ZrCo6P4 (P-6m2)

ZrCo6P4 was derived from ZrFe6P4 (P-6m2; itself a constructed crystal) by replacing Fe by Co.

r2SCAN: meta-GGA DFT (VASP), gave the structure
PBEsol: plane-wave DFT (VASP), relaxed for itself
SevenNet-0: machine-learned potential, relaxed for itself

Computing times, on virtual CPUs of a shared Intel Xeon server
Method | k-points | One run
r2SCAN (VASP) | 6×6×9 | not given
PBEsol (VASP) | 6×6×9 | not given
TASK (VASP) | 6×6×9 | not given
revTPSS (VASP) | 6×6×9 | not given
SevenNet-0 | n/a | under 1 s on 1 CPU
PBEsol+DMFT (w2dynamics) | 12×8×8 | 10 min on 8 CPUs
One run is the wall time to compute the 11-atom cell from scratch, at fixed geometry with those k-points, plus any analysis of its bands, orbitals and charges, which differs between methods. DMFT's k-points and times are for primitive cells, which can have fewer atoms, and one run covers its bands and all the iterations of its loop.

The properties listed below are for a state with no moment on Co. The formation energy's elemental references include orthorhombic P. The density of states is a broadened average over interpolated bands, and can be 20% or more from the value at the Fermi level itself.

Method | Formation energy (eV/atom) | Volume per atom (Å³) | Bulk modulus (GPa) | Density of states within 0.4 eV of E_F (states/eV per atom)
r2SCAN | −0.685 | 11.26 | n/a | 0.65
PBEsol | −0.888 | 11.14 | n/a | 0.67
SevenNet-0 | −0.785 | 11.49 | 194 | n/a

It has no band gap in r2SCAN, and the states at the Fermi level are mainly Co d. Dynamical mean-field theory (PBEsol+DMFT in w2dynamics; U = 7.3 eV and J = 0.88 eV on Co d; a static U of 2 eV on P p) describes the paramagnet at 600 K. Such results depend on U and J, and some true Mott insulators stay metals. The paramagnet is a Fermi liquid. It has a mass enhancement of 1.4 and no large unscreened d moment.

At 0 K, SevenNet-0 finds no imaginary vibration in a supercell of 22 atoms.

The crystal is hexagonal, P-6m2 (No. 187), with a = 6.441 Å, c = 3.448 Å. Its sites are P 1a (0, 0, 0), 3k (0.0463, 0.5231, 1/2); Co 3j (0.1999, 0.3998, 0), 3k (0.2701, 0.1350, 1/2); Zr 1e (2/3, 1/3, 0).